Relaxed surfaces of TiZrIn4Se10 (P1)

Miller indices refer to the conventional cell with roughly a = 6.8 Å, b = 10.3 Å, c = 7.7 Å, alpha = 124.0°, beta = 72.4°, gamma = 109.4°. A slab's termination, or an adsorbate's site, needn't be the most stable one. Unless it was free, the lattice is the bulk crystal's, which may come from another functional.

A (001) slab (8 In, 20 Se, 2 Ti and 2 Zr atoms), relaxed in r2SCAN+rVV10 with the first 12 atoms held:
32
Lattice="6.8149 0 0 -3.3852 9.743 0 0 0 25.71" pbc="T T F"
Se 2.399 0.14 11.212
Se 2.273 3.771 11.161
Se -1.065 5.87 11.311
Se 5.41 2.158 11.368
Se 2.111 7.531 11.402
In 3.292 9.74 11.924
In 2.49 3.832 13.786
Se 3.636 1.593 14.346
Se 3.74 5.973 14.445
Se -0.052 3.802 14.548
Se -0.022 7.55 14.542
Se -3.298 9.717 14.551
Se -2.075 7.614 7.945
Se 1.446 2.228 8.097
Se 1.209 5.993 8.14
Se 4.425 0.055 8.211
Se 4.483 3.78 8.261
In 0.181 0.082 8.423
In -0.018 4.029 9.585
Ti 3.58 1.882 9.724
In 3.473 5.863 9.713
Zr -0.031 7.683 9.756
Zr 5.603 1.95 16.073
Ti -1.037 5.912 16.057
In 2.278 7.62 16.056
In -1.018 9.522 16.153
In 2.156 3.741 17.301
Se 4.708 3.901 17.608
Se -2.219 7.51 17.563
Se 1.261 9.652 17.556
Se 0.98 1.555 17.741
Se 0.926 5.898 17.772

A (001) slab (16 In, 40 Se, 4 Ti and 4 Zr atoms), relaxed in r2SCAN+rVV10 with the first 20 atoms held:
64
Lattice="10.3143 0 0 4.4734 12.8749 0 0 0 27.5728" pbc="T T F"
In 10.357 0.131 11.924
In 12.593 6.568 11.924
In 5.039 2.828 13.786
In 7.276 9.265 13.786
Se 2.548 2.48 14.346
Se 4.784 8.918 14.346
Se 6.651 0.944 14.445
Se 8.888 7.381 14.445
Se 9.375 3.98 14.542
Se 5.845 5.239 14.548
Se 11.612 10.418 14.542
Se 8.082 11.677 14.548
Se 12.498 6.364 14.551
Se 14.735 12.801 14.551
Ti 7.88 5.477 15.912
Ti 10.117 11.915 15.912
In 8.712 1.823 15.984
In 10.948 8.26 15.984
In 11.649 4.184 16.092
In 13.886 10.621 16.092
Se 9.968 5.859 7.755
Se 3.984 4.317 8.013
Se 7.334 3.212 8.053
Se 6.501 8.066 8.124
Se 9.725 9.775 8.128
Se 12.683 12.221 8.089
Se 4.342 0.821 8.228
Se 0.837 2.092 8.224
Se 5.994 10.363 8.174
Se 13.21 8.378 8.481
In 2.052 5.873 8.593
Zr 9.473 3.712 9.408
Ti 2.831 2.351 9.491
In 6.79 0.985 9.597
In 8.985 7.69 9.634
Zr 11.793 10.455 9.648
In 8.272 11.487 9.682
In 5.93 4.816 9.839
Ti 4.859 8.913 9.923
Se 1.522 4.29 10.897
Se 8.162 5.573 11.039
Se 5.008 2.781 11.192
Se 7.244 9.425 11.235
Se 2.475 0.516 11.276
Se 3.701 10.564 11.317
Se 10.402 11.944 11.332
Se 8.668 1.986 11.389
Se 4.805 6.847 11.356
Se 10.874 8.384 11.473
Zr 2.119 0.473 16.083
Zr 4.336 6.987 16.126
In 5.034 3.029 17.299
In 7.361 9.52 17.318
Se 10.073 6.019 17.45
Se 12.341 12.5 17.397
Se 4.329 0.601 17.632
Se 10.967 2.068 17.646
Se 6.585 7.086 17.597
Se 13.168 8.488 17.64
Se 7.468 3.643 17.734
Se 3.416 4.918 17.745
Se 9.784 10.074 17.745
Se 5.664 11.35 17.731
In 9.9 4.156 19.619

A (010) slab (8 In, 20 Se, 2 Ti and 2 Zr atoms), relaxed in r2SCAN+rVV10 with the first 16 atoms held:
32
Lattice="6.8149 0 0 2.3251 7.3325 0 0 0 31.4827" pbc="T T F"
Se 2.399 1.333 12.138
Se 3.636 4.767 12.506
In 6.677 1.869 12.627
Zr 5.612 6.446 13.189
Se 6.902 4.109 13.999
Se 5.496 0.285 14.253
In 2.425 5.386 14.867
Se 4.645 6.684 15.63
Se 3.363 2.986 15.853
In 5.619 4.264 16.526
Se 7.126 2.091 17.155
Se 7.983 5.475 17.352
Ti 2.44 3.181 18.191
In 5.875 0.425 18.652
Se 4.306 4.822 18.841
Se 3.333 1.062 19.069
Se 4.814 0.717 7.543
Se 2.297 3.096 8.652
In 6.925 1.658 8.779
Se 3.894 6.827 8.755
Ti 3.635 0.836 9.613
In 2.459 5.182 10.251
Se 5.341 2.631 10.562
Se 6.877 6.161 10.76
Se 1.225 3.552 20.479
Se 2.64 6.974 20.754
In 5.636 4.445 21.008
Zr 2.144 1.433 21.741
In 5.668 0.683 22.617
Se 4.25 2.887 22.613
Se 5.855 6.49 22.674
Se 0.877 1.574 23.942

A (011) slab (12 In, 30 Se, 3 Ti and 3 Zr atoms), relaxed in r2SCAN+rVV10 with the first 23 atoms held:
48
Lattice="6.8149 0 0 -1.0601 14.9078 0 0 0 29.2127" pbc="T T F"
In 5.855 11.41 12.137
Se 3.74 7.399 12.186
In 6.677 0.917 12.419
In 2.49 5.18 12.491
In 2.234 9.551 12.882
Se 4.436 13.602 12.878
Se -0.052 5.474 13.195
Se 1.26 12.058 13.496
Ti 5.87 7.721 13.654
Se 3.636 3.385 13.943
Se 4.598 10.091 14.245
Se 0.087 2.004 14.811
Se 0.92 8.716 15.112
Zr 5.612 4.394 15.449
Se 3.363 0.035 15.717
Se 4.724 6.821 15.822
In 2.425 2.576 16.245
Se -0.749 13.472 16.294
In 2.188 6.991 16.528
In 4.815 11.253 16.6
In 5.619 0.717 16.99
Se 1.006 4.768 16.987
Se 2.273 11.547 17.303
Se 4.983 3.076 7.543
Se 1.718 1.305 7.805
In 0.246 3.073 9.145
Ti 3.81 1.985 9.279
Se 3.723 14.534 9.274
In -0.423 14.41 9.353
Se 0.366 12.024 9.626
Se 2.393 4.273 9.947
Se 3.634 10.703 10.618
Se 5.407 2.792 11.156
Zr 2.41 12.857 11.224
Se 2.205 0.543 11.374
Se 0.006 8.83 11.612
Se 4.614 3.251 17.608
Se 5.958 9.319 17.853
Ti 1.165 14.179 17.892
Se 1.041 1.323 18.438
Se 2.308 7.781 19.102
Se 4.125 0.002 19.406
In 3.976 12.56 19.427
Zr 0.891 10.159 19.725
Se -0.171 12.629 19.743
In 4.424 8.999 19.952
Se 3.034 10.924 21.195
Se -0.383 8.952 21.56

A (100) slab (8 In, 20 Se, 2 Ti and 2 Zr atoms), relaxed in r2SCAN+rVV10 with the first 12 atoms held:
32
Lattice="7.6923 0 0 1.8749 8.535 0 0 0 26.7986" pbc="T T F"
Se 3.838 7.974 11.131
Se 7.652 8.154 11.383
In 3.703 5.416 12.046
Se 7.565 2.968 12.641
Se 3.943 2.682 12.769
In 1.74 1.245 12.941
In 7.813 7.208 13.858
Se 5.572 5.837 14.063
Se 2.087 5.602 14.224
In 5.867 3.153 14.751
Se 1.995 0.236 15.365
Se 5.643 0.567 15.579
Se 3.299 6.884 7.593
Se 7.497 7.14 7.819
Se 4.111 2.025 8.513
In 3.463 4.539 8.836
In 5.312 8.018 8.872
Se 7.768 1.518 9.058
Ti 9.21 7.647 9.423
Se 5.677 4.862 10.231
Se 1.562 5.182 10.439
Zr 5.909 2.195 10.617
Ti 3.611 6.339 16.16
Se 8.002 3.439 16.358
Se 3.867 3.763 16.525
Zr 0.344 0.9 17.376
Se 1.831 6.839 17.626
In 4.224 0.485 17.893
In 6.05 3.97 17.957
Se 5.399 6.497 18.124
Se 2.142 1.397 19.088
Se 6.163 1.653 19.265
